Relaxed point defects in BNC14Si16 (I-42m)

Each is one defect in a periodic cell, named by the atoms that it adds and removes. Nearby atoms may have rearranged, and its site needn't be the most stable one. Unless it was free, the lattice is the bulk crystal's, which may come from another functional.

Si in place of one C atom (B4C55N4Si65, charge +2), loosely relaxed in r2SCAN:
128
Lattice="-8.7285 8.7285 0 8.7285 8.7285 0 0 8.7285 -8.7437" pbc="T T T"
C -2.202 10.945 -8.713
C -0.008 13.114 -8.74
C 2.207 15.259 -8.737
C 6.52 15.254 -8.731
B -0.009 17.465 -8.741
C 4.362 17.465 -8.729
C 2.206 19.67 -8.738
C -0.009 21.814 -8.74
B -8.619 17.385 -8.626
Si 0.927 10.221 -7.813
Si -5.319 16.221 -7.826
Si -3.265 18.542 -7.666
Si -1.092 20.719 -7.654
Si -1.135 12.077 -7.638
Si 3.279 12.051 -7.639
Si -3.254 14.183 -7.636
Si 1.081 14.209 -7.648
Si 5.461 14.195 -7.622
Si 7.589 16.312 -7.574
Si -1.108 16.359 -7.638
Si 3.266 16.378 -7.643
Si 5.445 18.543 -7.633
Si 1.098 18.562 -7.633
Si 3.26 20.714 -7.627
Si 1.081 22.879 -7.648
Si -6.711 17.414 -6.7
C -2.192 13.118 -6.564
C 2.169 13.117 -6.579
C -4.346 15.253 -6.588
C 4.356 15.288 -6.577
C 4.37 19.638 -6.573
C -4.34 19.673 -6.608
C -2.19 21.798 -6.586
C 2.173 21.822 -6.574
C -2.194 8.725 -6.51
C -0.062 11.011 -6.503
C 8.654 15.177 -6.508
C -0.013 15.28 -6.521
C -2.2 17.459 -6.529
C 2.185 17.47 -6.521
C 0.001 19.648 -6.522
Si -1.127 9.836 -5.456
Si -3.272 12.003 -5.463
Si 5.481 12 -5.473
Si -5.481 14.197 -5.477
Si 3.26 14.207 -5.465
Si -3.278 16.369 -5.471
Si 1.101 16.362 -5.474
Si -1.101 18.556 -5.478
Si 3.274 18.551 -5.452
Si 1.087 20.729 -5.451
Si 3.355 10.001 -5.384
Si 1.08 12.062 -5.437
Si 7.588 14.121 -5.438
Si -1.102 14.205 -5.445
Si 5.439 16.359 -5.44
Si 0.899 7.488 -5.317
C -2.165 6.562 -4.36
C -4.366 8.735 -4.363
C 4.353 8.734 -4.372
C -2.164 10.9 -4.36
C 2.121 10.917 -4.351
B -4.368 13.114 -4.363
C -0.016 13.121 -4.354
B 4.357 13.079 -4.368
C 8.72 13.077 -4.351
C -2.16 15.333 -4.359
C 2.15 15.309 -4.361
N 0.002 17.465 -4.358
C -2.152 19.606 -4.36
C 2.154 19.616 -4.363
C 2.138 6.547 -4.335
N -0.071 8.72 -4.312
Si 1.079 5.439 -3.263
Si 3.256 7.641 -3.272
Si -3.283 9.829 -3.277
Si 5.466 9.845 -3.253
Si -5.467 12.002 -3.267
Si -1.102 12.02 -3.272
Si 7.629 12.002 -3.271
Si -3.264 14.216 -3.259
Si 1.094 14.182 -3.274
Si 5.461 14.184 -3.262
Si -1.082 16.361 -3.257
Si 3.286 16.36 -3.283
Si 1.11 18.555 -3.263
Si -1.141 7.625 -3.229
Si 1.078 9.83 -3.244
Si 3.251 11.997 -3.247
C 2.183 4.392 -2.168
C -4.358 6.541 -2.158
C -0.007 6.541 -2.208
C 4.372 6.581 -2.152
C -2.199 8.743 -2.212
C 2.179 8.731 -2.211
C -8.716 10.922 -2.191
C -4.373 10.921 -2.157
C -0.02 10.926 -2.21
C -2.182 13.118 -2.151
C 2.163 13.066 -2.167
C 0.01 15.277 -2.196
C -2.141 17.462 -2.153
C 2.198 17.453 -2.207
C -2.18 4.361 -2.147
C 4.354 10.9 -2.145
Si 1.09 3.351 -1.129
Si -1.098 5.467 -1.087
Si 3.264 5.492 -1.106
Si -3.252 7.641 -1.116
Si 1.092 7.63 -1.099
Si 5.451 7.646 -1.061
Si -5.446 9.822 -1.103
Si -1.113 9.836 -1.104
Si 3.261 9.813 -1.075
Si 7.642 9.9 -1.07
Si -3.263 12.004 -1.107
Si 1.076 11.991 -1.083
Si 5.46 11.99 -1.099
Si 3.274 14.135 -1.145
Si -1.086 14.184 -1.076
Si 1.163 16.312 -1.124
C 2.23 2.306 -0.058
C -4.325 8.732 -0.05
C 2.224 15.156 -0.051
N 4.366 4.391 0.001
C -2.218 6.521 -0.002
C -2.219 10.946 -0.001
N 4.372 13.077 0.001

Si in place of one C atom (B4C55N4Si65, charge +4), loosely relaxed in r2SCAN:
128
Lattice="-8.7285 8.7285 0 8.7285 8.7285 0 0 8.7285 -8.7437" pbc="T T T"
C -0.038 13.092 -8.714
N 4.531 13.26 -8.7
C -2.221 15.235 -8.728
C 2.216 15.262 -8.726
C -4.363 17.415 -8.721
B -0.001 17.457 -8.737
C 4.372 17.467 -8.739
C -2.195 19.675 -8.728
C 0.009 21.83 -8.74
Si 1.096 14.2 -7.653
Si -3.259 18.552 -7.658
Si -1.127 11.981 -7.635
Si 3.44 12.18 -7.569
Si -3.281 14.174 -7.627
Si 5.571 14.297 -7.598
Si -5.472 16.33 -7.639
Si -1.105 16.353 -7.638
Si 3.287 16.394 -7.641
Si 7.666 16.393 -7.609
Si 5.449 18.548 -7.647
Si 1.109 18.564 -7.641
Si -1.062 20.741 -7.641
Si 3.261 20.715 -7.635
Si 1.093 22.903 -7.648
Si 0.922 9.653 -7.453
C -2.186 13.079 -6.573
C 2.18 13.114 -6.59
C -4.379 15.27 -6.575
C 4.384 15.317 -6.573
C -4.352 19.641 -6.597
C 4.368 19.634 -6.574
C -2.139 21.842 -6.574
C 2.179 21.825 -6.576
C 0.018 6.559 -6.522
C -2.17 8.746 -6.519
C 2.194 8.723 -6.508
C -0.006 10.926 -6.505
C -0.014 15.259 -6.543
C -2.204 17.446 -6.544
C 2.187 17.465 -6.527
C 0.009 19.646 -6.527
Si 3.281 9.843 -5.451
Si -3.269 11.983 -5.47
Si 5.48 12.012 -5.487
Si -5.47 14.185 -5.472
Si -1.093 14.175 -5.461
Si 3.28 14.21 -5.483
Si 7.652 14.198 -5.454
Si 1.095 16.346 -5.502
Si -3.283 16.364 -5.463
Si 5.47 16.378 -5.451
Si 3.277 18.542 -5.474
Si -1.109 18.551 -5.505
Si 1.091 20.732 -5.475
Si 1.096 7.61 -5.428
Si -1.119 9.827 -5.427
Si 1.113 12.013 -5.449
C -2.138 6.588 -4.363
C -4.367 8.74 -4.359
C 4.358 8.736 -4.386
C 2.157 10.888 -4.374
C -8.717 13.09 -4.361
B -4.35 13.106 -4.352
C 0.003 13.088 -4.383
B 4.367 13.096 -4.383
C -2.154 15.305 -4.383
C 2.146 15.278 -4.409
N -0.007 17.452 -4.392
C -2.18 19.601 -4.41
C 2.148 19.603 -4.373
C 2.171 6.558 -4.334
N 0.002 8.732 -4.349
C -2.172 10.898 -4.331
Si -5.47 11.982 -3.359
Si 7.56 12.017 -3.357
Si 3.287 16.286 -3.355
Si 1.054 5.478 -3.296
Si -1.093 7.635 -3.255
Si 3.292 7.656 -3.273
Si -3.25 9.782 -3.291
Si 5.435 9.823 -3.296
Si -1.073 12.019 -3.271
Si 3.264 11.992 -3.268
Si -3.241 14.216 -3.257
Si 1.096 14.164 -3.297
Si 5.47 14.197 -3.283
Si -1.104 16.351 -3.278
Si 1.074 18.525 -3.32
Si 1.113 9.84 -3.246
C 2.152 17.351 -2.309
C -0.101 19.605 -2.304
C -2.182 4.368 -2.165
C -4.36 6.547 -2.166
C 0.01 6.534 -2.187
C 4.394 6.579 -2.158
C -2.194 8.738 -2.187
C 2.197 8.728 -2.208
C -0.002 10.925 -2.208
C 4.358 10.906 -2.164
C -2.151 13.125 -2.159
C 2.175 13.086 -2.164
C 0.007 15.26 -2.234
C -2.196 17.465 -2.234
C 2.229 4.29 -2.049
C -4.434 10.966 -2.044
Si 0.704 3.389 -1.291
Si -5.357 9.439 -1.283
Si -1.134 5.482 -1.099
Si -3.248 7.596 -1.098
Si 1.116 7.644 -1.093
Si 5.476 7.672 -1.084
Si -1.084 9.844 -1.093
Si 3.276 9.822 -1.084
Si 7.561 9.833 -1.127
Si 1.093 12.002 -1.084
Si 5.446 11.991 -1.11
Si -1.056 14.203 -1.084
Si 3.264 14.174 -1.113
Si 1.107 16.287 -1.129
Si 3.338 5.562 -1.048
Si -3.166 12.066 -1.049
Si -5.94 11.51 -0.841
B -8.678 8.778 -0.081
C 6.597 6.598 -0.002
C 2.214 10.942 0
C 6.507 10.94 -0.001
N 4.361 13.09 -0.001
C 2.211 15.236 -0.002

Si in place of one C atom (B4C55N4Si65, charge +6), loosely relaxed in r2SCAN:
128
Lattice="-8.7285 8.7285 0 8.7285 8.7285 0 0 8.7285 -8.7437" pbc="T T T"
N 4.363 13.096 -8.739
C -6.521 15.253 -8.738
C -2.229 15.259 -8.72
B -8.709 17.44 -8.721
C -4.36 17.453 -8.73
C -6.486 19.647 -8.708
C -2.211 19.667 -8.741
N 4.347 21.83 -8.741
Si -3.259 18.545 -7.656
Si -1.082 20.727 -7.667
Si 1.081 22.909 -7.662
Si 1.118 9.806 -7.622
Si 3.317 11.995 -7.63
Si -3.299 14.2 -7.629
Si 5.476 14.19 -7.637
Si 7.621 16.327 -7.637
Si -5.462 16.367 -7.65
Si -1.096 16.385 -7.63
Si 3.291 16.398 -7.63
Si 5.404 18.482 -7.593
Si 1.099 18.566 -7.643
Si 3.228 20.715 -7.625
Si 1.275 14.371 -7.458
Si -1.232 11.839 -7.343
C -2.175 13.132 -6.572
C 2.18 13.067 -6.577
C -4.372 15.284 -6.586
C 4.363 15.286 -6.586
C -4.353 19.625 -6.586
C 4.377 19.646 -6.59
C -2.171 21.813 -6.59
C 2.176 21.835 -6.586
C -0.003 6.544 -6.534
C -2.18 8.726 -6.53
C 2.19 8.735 -6.527
C 0.031 10.888 -6.489
C -0.014 15.278 -6.514
C -2.192 17.443 -6.53
C 2.189 17.472 -6.527
C 0.006 19.647 -6.532
Si 1.106 7.621 -5.486
Si 3.28 9.815 -5.459
Si 5.476 11.977 -5.513
Si -5.473 14.202 -5.483
Si 7.634 14.189 -5.496
Si -3.281 16.363 -5.458
Si 1.117 16.385 -5.454
Si 5.44 16.372 -5.46
Si -1.096 18.546 -5.509
Si 3.277 18.544 -5.455
Si 1.1 20.736 -5.494
Si -1.103 9.787 -5.427
Si -3.282 11.97 -5.435
Si 1.098 12.004 -5.41
Si -1.08 14.192 -5.416
Si 3.28 14.246 -5.45
C -2.146 6.58 -4.379
C 2.156 6.578 -4.373
C -4.364 8.737 -4.369
N 0 8.725 -4.369
C 4.363 8.729 -4.372
C -2.148 10.883 -4.366
C 2.153 10.874 -4.369
B 4.367 13.048 -4.369
C -8.716 13.109 -4.4
B -4.362 13.116 -4.372
C 0.001 13.093 -4.365
C -2.155 15.307 -4.373
C 2.15 15.309 -4.359
N 0 17.47 -4.358
C -2.164 19.589 -4.392
C 2.145 19.625 -4.369
Si 7.633 12.005 -3.475
Si 1.101 5.461 -3.319
Si 3.281 7.633 -3.286
Si -1.104 7.675 -3.299
Si -3.277 9.823 -3.28
Si 5.436 9.809 -3.295
Si -5.432 11.974 -3.293
Si -1.09 12.009 -3.264
Si 3.223 11.977 -3.259
Si -3.25 14.197 -3.256
Si 1.087 14.175 -3.27
Si 5.407 14.278 -3.335
Si -1.097 16.331 -3.269
Si 3.274 16.375 -3.29
Si 1.138 18.509 -3.312
Si 1.101 9.831 -3.249
C -0.033 2.235 -2.19
C 2.192 4.402 -2.166
C -4.359 6.557 -2.153
C 0.025 6.562 -2.245
C 4.371 6.555 -2.157
C -2.186 8.738 -2.215
C 2.192 8.716 -2.214
C -4.371 10.906 -2.155
C -0.006 10.918 -2.212
C 4.335 10.885 -2.167
C -2.176 13.101 -2.156
C 2.169 13.085 -2.156
C 0.005 15.268 -2.21
C -2.203 17.449 -2.231
C 2.183 17.458 -2.203
C -2.17 4.319 -2.146
Si 1.384 3.132 -1.218
Si -1.236 5.738 -1.248
Si 3.308 5.472 -1.095
Si 5.454 7.616 -1.087
Si -3.297 7.685 -1.105
Si 1.109 7.656 -1.101
Si 7.622 9.641 -1.112
Si -5.415 9.781 -1.1
Si -1.101 9.844 -1.102
Si 3.243 9.805 -1.085
Si -3.247 11.99 -1.107
Si 1.075 11.999 -1.083
Si 5.274 12.006 -1.099
Si -1.085 14.174 -1.086
Si 3.226 14.208 -1.115
Si 1.105 16.329 -1.106
Si -0.968 3.385 -0.995
C -2.177 2.277 -0.039
C 2.217 6.521 -0.01
B -0.002 8.73 -0.002
C 4.375 8.737 -0.013
C 2.208 10.938 -0.002
C 0 13.095 0.001
C -2.21 15.246 -0.002

Si in place of one C atom (B4C55N4Si65, charge +1, atomic moments summing to 0.6 μB), loosely relaxed in r2SCAN:
128
Lattice="-8.7285 8.7285 0 8.7285 8.7285 0 0 8.7285 -8.7437" pbc="T T T"
C -2.211 10.948 -8.725
N -4.362 13.088 -8.742
C -0.007 13.108 -8.739
N 4.361 13.109 -8.742
C 6.512 15.249 -8.738
C 2.207 15.255 -8.737
B -0.008 17.465 -8.74
C 4.36 17.464 -8.734
C -2.217 19.676 -8.742
C 2.205 19.674 -8.739
C -0.008 21.821 -8.74
B 0.005 26.144 -8.728
Si 0.949 10.094 -7.791
Si -5.326 16.233 -7.808
Si -3.267 18.547 -7.659
Si -1.092 20.727 -7.653
Si 3.269 12.026 -7.636
Si -1.123 12.051 -7.642
Si -3.249 14.18 -7.632
Si 1.081 14.2 -7.649
Si 5.458 14.194 -7.627
Si 7.595 16.331 -7.603
Si -1.109 16.358 -7.636
Si 3.265 16.377 -7.646
Si 5.447 18.546 -7.641
Si 1.097 18.565 -7.633
Si 3.259 20.72 -7.629
Si 1.08 22.896 -7.649
Si 2.125 8.727 -6.596
C -2.185 13.106 -6.571
C 2.169 13.11 -6.58
C -4.339 15.248 -6.586
C 4.353 15.287 -6.58
C 4.367 19.639 -6.576
C -4.324 19.682 -6.595
C -2.184 21.811 -6.585
C 2.171 21.829 -6.577
C -2.197 8.726 -6.515
C -0.054 10.99 -6.515
C 8.662 15.205 -6.517
C -0.013 15.277 -6.522
C -2.198 17.459 -6.526
C 2.183 17.471 -6.522
C 0 19.652 -6.522
Si -1.122 9.837 -5.465
Si -3.269 11.999 -5.467
Si 5.485 12.011 -5.473
Si -5.477 14.197 -5.474
Si 3.257 14.203 -5.468
Si -3.278 16.369 -5.462
Si 1.097 16.361 -5.474
Si -1.104 18.561 -5.476
Si 3.273 18.553 -5.453
Si 1.086 20.735 -5.452
Si 1.082 12.04 -5.446
Si 7.597 14.142 -5.447
Si -1.101 14.194 -5.449
Si 5.44 16.362 -5.446
Si 0.923 7.502 -5.327
Si 3.389 9.992 -5.344
C -0.009 4.36 -4.358
C -2.164 6.57 -4.362
C -4.368 8.736 -4.364
C -2.163 10.895 -4.362
B -4.369 13.107 -4.365
C -0.013 13.11 -4.361
B 4.359 13.089 -4.365
C -2.159 15.321 -4.363
C 2.148 15.309 -4.363
N -0.003 17.465 -4.362
C -2.154 19.614 -4.36
C 2.15 19.617 -4.365
C 2.14 6.543 -4.328
N -0.067 8.722 -4.31
C 4.382 8.736 -4.34
C 2.133 10.929 -4.331
Si 1.083 5.437 -3.259
Si 3.263 7.64 -3.271
Si -3.284 9.828 -3.277
Si 5.469 9.835 -3.25
Si -5.47 11.999 -3.265
Si -1.102 12.016 -3.275
Si 7.63 12.008 -3.273
Si -3.266 14.208 -3.26
Si 1.088 14.181 -3.277
Si 5.462 14.191 -3.261
Si -1.094 16.359 -3.258
Si 3.28 16.363 -3.281
Si 1.102 18.559 -3.261
Si -1.135 7.628 -3.232
Si 1.084 9.833 -3.245
Si 3.251 12.008 -3.24
C 0 2.197 -2.2
C 2.176 4.38 -2.162
C -4.358 6.549 -2.156
C -0.006 6.541 -2.206
C 4.369 6.571 -2.151
C -2.197 8.743 -2.212
C 2.181 8.73 -2.208
C -4.374 10.917 -2.156
C -0.019 10.927 -2.208
C -2.183 13.111 -2.152
C 2.163 13.08 -2.159
C 0.003 15.271 -2.205
C -2.167 17.464 -2.18
C 2.193 17.455 -2.209
C -2.18 4.369 -2.148
C 4.355 10.907 -2.146
Si 1.087 3.325 -1.116
Si -1.094 5.463 -1.084
Si 3.261 5.481 -1.106
Si -3.252 7.645 -1.111
Si 1.094 7.629 -1.098
Si 5.45 7.645 -1.071
Si -5.452 9.821 -1.097
Si -1.113 9.837 -1.101
Si 3.263 9.817 -1.078
Si 7.623 9.871 -1.092
Si -3.266 12 -1.106
Si 1.076 11.998 -1.083
Si 5.459 11.995 -1.099
Si -1.091 14.184 -1.081
Si 3.265 14.156 -1.136
Si 1.131 16.331 -1.12
C 2.218 2.285 -0.052
C -2.216 6.521 -0.001
C -4.323 8.734 -0.046
C 2.214 15.183 -0.045

Si in place of one C atom (B4C55N4Si65, charge +5, atomic moments summing to 0.4 μB), loosely relaxed in r2SCAN:
128
Lattice="-8.7285 8.7285 0 8.7285 8.7285 0 0 8.7285 -8.7437" pbc="T T T"
N -4.372 13.099 -8.74
N 4.36 13.093 -8.743
C -6.519 15.25 -8.74
C -2.249 15.282 -8.71
B -8.711 17.442 -8.728
C -4.368 17.458 -8.733
B -0.004 17.458 -8.742
C -6.484 19.641 -8.727
C -2.214 19.667 -8.742
Si -5.468 16.374 -7.651
Si -3.268 18.546 -7.657
Si -1.083 20.725 -7.666
Si 1.082 22.909 -7.661
Si 1.112 9.821 -7.632
Si 3.302 11.99 -7.642
Si -3.303 14.208 -7.618
Si 5.474 14.187 -7.64
Si 7.625 16.33 -7.639
Si -1.106 16.39 -7.624
Si 3.29 16.392 -7.635
Si 5.431 18.498 -7.608
Si 1.101 18.564 -7.641
Si 3.237 20.715 -7.625
Si 1.238 14.352 -7.473
Si -1.202 11.927 -7.372
C 2.178 13.068 -6.578
C -4.386 15.292 -6.581
C 4.365 15.284 -6.588
C -4.361 19.629 -6.587
C 4.384 19.643 -6.593
C -2.171 21.812 -6.591
C 2.175 21.832 -6.589
C -0.004 6.542 -6.534
C -2.175 8.726 -6.531
C 2.181 8.742 -6.528
C 0.024 10.908 -6.498
C -2.209 13.136 -6.538
C -0.024 15.278 -6.511
C -2.2 17.449 -6.526
C 2.191 17.465 -6.53
C 0.006 19.645 -6.532
Si 1.101 7.625 -5.485
Si 3.274 9.818 -5.459
Si 5.474 11.975 -5.512
Si -5.479 14.201 -5.479
Si 3.282 14.24 -5.452
Si 7.637 14.182 -5.49
Si -3.289 16.365 -5.456
Si 1.112 16.378 -5.46
Si 5.447 16.37 -5.463
Si -1.097 18.544 -5.507
Si 3.282 18.541 -5.461
Si 1.104 20.731 -5.49
Si -1.103 9.803 -5.439
Si -3.288 11.979 -5.432
Si 1.095 12.007 -5.413
Si -1.095 14.194 -5.412
C -2.14 6.578 -4.377
C 2.146 6.579 -4.37
C -4.359 8.732 -4.373
N -0.002 8.73 -4.368
C 4.355 8.73 -4.371
C -2.151 10.885 -4.367
C 2.153 10.879 -4.366
B -4.369 13.113 -4.371
C -0.002 13.097 -4.363
B 4.375 13.051 -4.362
C -2.163 15.31 -4.368
C 2.153 15.305 -4.364
N -0.001 17.454 -4.376
C -2.169 19.588 -4.395
C 2.152 19.615 -4.378
C 0.012 21.83 -4.397
Si 7.646 11.982 -3.456
Si 1.1 5.452 -3.308
Si 3.275 7.632 -3.284
Si -1.102 7.67 -3.29
Si -3.277 9.823 -3.282
Si 5.435 9.809 -3.295
Si -5.434 11.975 -3.296
Si -1.094 12.009 -3.266
Si 3.23 11.979 -3.254
Si -3.258 14.194 -3.257
Si 1.089 14.176 -3.271
Si 5.43 14.268 -3.32
Si -1.098 16.332 -3.272
Si 3.279 16.37 -3.292
Si 1.129 18.503 -3.317
Si 1.099 9.834 -3.249
C 2.202 4.384 -2.184
C -4.35 6.554 -2.151
C 0.023 6.557 -2.229
C 4.365 6.554 -2.156
C -2.188 8.737 -2.213
C 2.192 8.721 -2.212
C -4.371 10.902 -2.16
C -0.008 10.919 -2.211
C 4.345 10.892 -2.161
C -2.178 13.101 -2.156
C 2.17 13.086 -2.153
C 0.005 15.268 -2.211
C -2.208 17.444 -2.233
C 2.189 17.45 -2.211
C -0.036 19.625 -2.248
C -2.132 4.31 -2.125
Si 1.334 3.135 -1.227
Si -1.224 5.731 -1.191
Si 3.295 5.46 -1.104
Si 5.452 7.616 -1.089
Si -3.3 7.688 -1.095
Si 1.109 7.656 -1.099
Si 7.632 9.655 -1.133
Si -5.424 9.786 -1.1
Si -1.104 9.843 -1.101
Si 3.25 9.809 -1.083
Si -3.252 11.987 -1.111
Si 1.076 11.999 -1.082
Si 5.314 12.003 -1.093
Si -1.086 14.176 -1.087
Si 3.236 14.204 -1.113
Si 1.109 16.333 -1.109
Si -0.874 3.424 -0.934
C -2.157 2.272 -0.041
C 2.209 6.512 -0.012
C 4.378 8.738 -0.012
C 2.21 10.939 0
C -0.001 13.094 0
C -2.21 15.245 -0.002

Si in place of one N atom (B4C56N3Si65, charge +1, atomic moments summing to 1.2 μB), loosely relaxed in r2SCAN:
128
Lattice="-8.7285 8.7285 0 8.7285 8.7285 0 0 8.7285 -8.7437" pbc="T T T"
Si 1.103 9.829 -7.653
Si -1.087 12.018 -7.691
Si -3.266 14.189 -7.65
Si 1.08 14.18 -7.664
Si 7.615 16.342 -7.653
Si -5.436 16.369 -7.69
Si 3.262 16.364 -7.665
Si -3.276 18.536 -7.666
Si 5.424 18.532 -7.69
Si -1.091 20.718 -7.664
Si 3.255 20.71 -7.651
Si 1.076 22.881 -7.688
Si 3.26 11.986 -7.646
Si 5.458 14.185 -7.645
Si -1.11 16.347 -7.647
Si 1.097 18.553 -7.646
C 0.001 10.973 -6.591
C -2.183 13.087 -6.6
C 2.171 13.097 -6.598
C -4.368 15.271 -6.598
C 4.348 15.277 -6.6
C 6.471 17.445 -6.591
C -6.481 17.457 -6.595
C -4.36 19.628 -6.597
C 4.357 19.629 -6.598
C -2.178 21.808 -6.599
C 2.176 21.813 -6.596
C -0.01 23.93 -6.593
C -0.014 15.262 -6.538
C -2.198 17.445 -6.538
C 2.181 17.458 -6.538
C 0.001 19.641 -6.537
Si 1.233 7.49 -5.649
Si -1.246 9.964 -5.649
Si 3.288 9.81 -5.475
Si -3.295 12.01 -5.522
Si 1.084 12.016 -5.473
Si 5.478 11.97 -5.501
Si -5.447 14.164 -5.518
Si -1.098 14.176 -5.466
Si 3.242 14.205 -5.5
Si 7.634 14.159 -5.472
Si -3.28 16.358 -5.466
Si 1.09 16.351 -5.488
Si 5.428 16.36 -5.472
Si -1.105 18.548 -5.489
Si 3.266 18.54 -5.467
Si 1.085 20.724 -5.465
Si -0.006 8.72 -4.378
C -2.218 10.933 -4.368
C 2.206 10.933 -4.388
C -0.007 13.09 -4.378
B 4.354 13.083 -4.414
C -6.52 15.237 -4.37
C 6.507 15.238 -4.386
C -2.157 15.301 -4.378
C 2.144 15.3 -4.379
C -4.367 17.452 -4.378
N -0.006 17.452 -4.378
C 4.354 17.453 -4.378
C -2.158 19.602 -4.379
C 2.145 19.603 -4.378
C -0.006 21.813 -4.378
B -4.367 13.083 -4.342
Si 1.082 5.431 -3.284
Si 3.288 7.631 -3.284
Si -3.301 9.811 -3.282
Si 5.449 9.811 -3.289
Si -5.491 11.97 -3.256
Si -1.097 12.016 -3.284
Si 7.63 11.995 -3.291
Si -3.254 14.205 -3.257
Si 1.085 14.176 -3.29
Si -1.103 16.351 -3.269
Si 3.267 16.358 -3.29
Si 1.092 18.548 -3.267
Si 3.282 12.01 -3.235
Si 5.435 14.164 -3.238
Si -1.246 7.49 -3.108
Si 1.233 9.964 -3.107
C -2.189 4.356 -2.16
C 2.166 4.35 -2.158
C -4.373 6.543 -2.159
C -0.003 6.473 -2.163
C 4.368 6.548 -2.157
C -2.26 8.729 -2.161
C 2.244 8.716 -2.166
C -4.382 10.899 -2.159
C 4.359 10.901 -2.158
C -0.014 10.973 -2.166
C -2.183 13.097 -2.158
C 2.17 13.087 -2.157
C 0.001 15.262 -2.218
C 2.185 17.445 -2.218
C -2.194 17.458 -2.219
C -0.014 19.641 -2.22
Si 1.078 3.262 -1.092
Si -1.089 5.424 -1.068
Si 3.258 5.457 -1.111
Si -3.305 7.641 -1.067
Si 1.1 7.614 -1.103
Si 5.453 7.635 -1.092
Si -5.466 9.807 -1.091
Si -1.116 9.829 -1.103
Si 3.291 9.803 -1.066
Si 7.619 9.825 -1.11
Si -3.272 11.986 -1.111
Si 1.074 12.018 -1.066
Si 5.46 11.982 -1.106
Si -1.092 14.18 -1.092
Si 3.253 14.189 -1.106
Si 1.098 16.347 -1.109
C -0.005 4.359 -0.007
C -2.22 6.509 -0.011
C 2.205 6.51 -0.003
C -4.371 8.725 -0.006
B -0.007 8.724 -0.011
C 4.358 8.72 -0.006
B 8.723 8.724 -0.002
C -6.521 10.937 -0.01
C -2.22 10.937 -0.003
C 2.207 10.936 -0.01
C 6.508 10.936 -0.003
N -4.371 13.088 -0.007
C -0.008 13.087 -0.006
N 4.358 13.087 -0.006
C -2.218 15.238 -0.01
C 2.207 15.238 -0.002

Si in place of one N atom (B4C56N3Si65, charge -1), relaxed in r2SCAN:
128
Lattice="-8.7285 8.7285 0 8.7285 8.7285 0 0 8.7285 -8.7437" pbc="T T T"
B 0 8.731 -8.742
C 2.214 15.244 -8.741
C -2.213 19.671 -8.741
Si -1.082 12.024 -7.678
Si 1.088 14.183 -7.66
Si -5.432 16.374 -7.678
Si 3.274 16.368 -7.66
Si -3.273 18.544 -7.66
Si 5.433 18.539 -7.679
Si -1.088 20.729 -7.659
Si 1.082 22.89 -7.679
Si 1.107 9.834 -7.637
Si 3.264 11.991 -7.637
Si -3.263 14.194 -7.637
Si 5.465 14.192 -7.638
Si 7.623 16.349 -7.64
Si -1.103 16.352 -7.647
Si 1.107 18.561 -7.645
Si 3.264 20.72 -7.637
C 0.004 10.984 -6.592
C -2.18 13.092 -6.592
C 2.177 13.103 -6.592
C -4.365 15.278 -6.592
C 4.354 15.281 -6.591
C -6.474 17.461 -6.591
C 6.474 17.454 -6.594
C -4.354 19.635 -6.591
C 4.367 19.638 -6.592
C -2.178 21.812 -6.591
C 2.18 21.825 -6.592
C -0.003 23.932 -6.593
C -0.006 15.268 -6.532
C -2.189 17.452 -6.533
C 2.191 17.465 -6.532
C 0.007 19.648 -6.533
Si 1.229 7.498 -5.615
Si -1.229 9.956 -5.617
Si 3.279 9.822 -5.463
Si -3.286 12.014 -5.472
Si 1.095 12.006 -5.464
Si 5.466 11.99 -5.48
Si -5.443 14.171 -5.474
Si -1.093 14.176 -5.464
Si 3.261 14.194 -5.482
Si 7.633 14.178 -5.464
Si -3.28 16.363 -5.464
Si 1.103 16.355 -5.484
Si 5.451 16.361 -5.465
Si 3.282 18.55 -5.463
Si -1.101 18.558 -5.484
Si 1.094 20.737 -5.463
C 0 4.366 -4.374
Si 0.001 8.729 -4.374
C -2.212 10.943 -4.377
C 2.214 10.943 -4.371
B -4.364 13.095 -4.367
C 0.001 13.095 -4.374
B 4.365 13.095 -4.381
C -6.514 15.245 -4.378
C 6.515 15.245 -4.371
C -2.152 15.306 -4.376
C 2.153 15.306 -4.372
C -4.363 17.458 -4.373
N 0.001 17.457 -4.374
C 4.364 17.458 -4.375
C -2.152 19.611 -4.373
C 2.153 19.611 -4.376
Si 1.096 5.449 -3.284
Si 3.279 7.633 -3.283
Si -3.278 9.822 -3.285
Si 5.448 9.822 -3.285
Si -5.465 11.99 -3.268
Si -1.093 12.006 -3.285
Si 3.287 12.014 -3.276
Si 7.636 12.009 -3.285
Si -3.26 14.194 -3.266
Si 1.094 14.176 -3.284
Si 5.444 14.171 -3.274
Si -1.102 16.355 -3.264
Si 3.281 16.363 -3.284
Si 1.102 18.558 -3.265
Si -1.228 7.498 -3.133
Si 1.23 9.956 -3.131
C -2.179 4.368 -2.156
C 2.178 4.355 -2.157
C 0.004 6.475 -2.155
C -4.362 6.55 -2.157
C 4.375 6.552 -2.157
C -2.253 8.733 -2.157
C 2.256 8.726 -2.154
C -4.374 10.907 -2.157
C 4.363 10.91 -2.156
C -0.003 10.984 -2.156
C -2.176 13.103 -2.157
C 2.181 13.092 -2.156
C 0.007 15.268 -2.216
C -2.19 17.465 -2.216
C 2.19 17.451 -2.215
C -0.006 19.648 -2.216
Si 1.089 3.272 -1.089
Si -1.081 5.433 -1.069
Si 3.265 5.464 -1.11
Si -3.295 7.646 -1.07
Si 1.107 7.621 -1.109
Si 5.456 7.639 -1.088
Si -5.455 9.815 -1.089
Si -1.106 9.834 -1.111
Si 3.296 9.81 -1.069
Si 7.623 9.833 -1.104
Si -3.263 11.991 -1.111
Si 1.083 12.024 -1.07
Si 5.466 11.992 -1.111
Si -1.087 14.183 -1.088
Si 3.264 14.194 -1.11
Si 1.104 16.351 -1.102
C -2.215 2.217 -0.003
N -4.364 4.365 -0.002
C 0.002 4.365 -0.002
C -6.513 6.514 -0.003
C -2.215 6.514 -0.002
C -4.364 8.731 -0.002
B 0.001 8.732 -0.006
C 4.365 8.729 -0.002
C -6.514 10.943 -0.007
C 2.217 10.946 -0.002
N -4.364 13.092 -0.002
C 0 13.094 -0.003
C -2.213 15.244 -0.007
